Relaxed crystal structures

Sr3ZnON2 (P4/mmm), relaxed in r2SCAN+rVV10:
{"group": "P4/mmm", "cell": {"a": 3.785, "c": 8.883}, "sites": [["Sr", "1a", 0, 0, 0], ["Sr", "2h", 0.5, 0.5, 0.2754], ["Zn", "1b", 0, 0, 0.5], ["O", "1c", 0.5, 0.5, 0], ["N", "2g", 0, 0, 0.2949]]}

Sr3La(CN2)2F5 (Cm), relaxed in r2SCAN+rVV10:
{"group": "Cm", "cell": {"a": 6.536, "b": 11.503, "c": 6.511, "beta": 119.77}, "sites": [["Sr", "2a", 0, 0, 0], ["Sr", "4b", 0.175, 0.3413, 0.3312], ["La", "2a", 0.3319, 0, 0.6642], ["C", "4b", 0.186, 0.2485, 0.824], ["N", "4b", 0.1128, 0.3362, 0.7003], ["N", "4b", 0.2606, 0.1603, 0.9449], ["F", "2a", 0.4144, 0, 0.3365], ["F", "2a", 0.6598, 0, 0.0685], ["F", "2a", 0.9239, 0, 0.5883], ["F", "4b", 0.0616, 0.138, 0.3355]]}

Sr3La(CN2)2F5 (P1), relaxed in r2SCAN+rVV10:
{"group": "P1", "cell": {"a": 5.846, "b": 6.606, "c": 6.677, "alpha": 71.92, "beta": 94.48, "gamma": 94.78}, "sites": [["La", "1a", 0.5, 0.5, 0], ["Sr", "1a", 0.0304, 0.0216, 0.0023], ["Sr", "1a", 0.5051, 0.0089, 0.4901], ["Sr", "1a", 0.0471, 0.4527, 0.4343], ["C", "1a", 0.5963, 0.5278, 0.5187], ["N", "1a", 0.5296, 0.427, 0.3959], ["N", "1a", 0.6703, 0.6265, 0.64], ["C", "1a", 0.5218, 0.0022, -0.0088], ["N", "1a", 0.6264, 0.1143, 0.0891], ["N", "1a", 0.4134, 0.8915, 0.894], ["F", "1a", 0.2017, 0.8139, 0.3482], ["F", "1a", 0.8717, 0.6464, 0.0844], ["F", "1a", 0.2225, 0.3669, 0.7876], ["F", "1a", 0.88, 0.1078, 0.6358], ["F", "1a", 0.1799, 0.2641, 0.205]]}
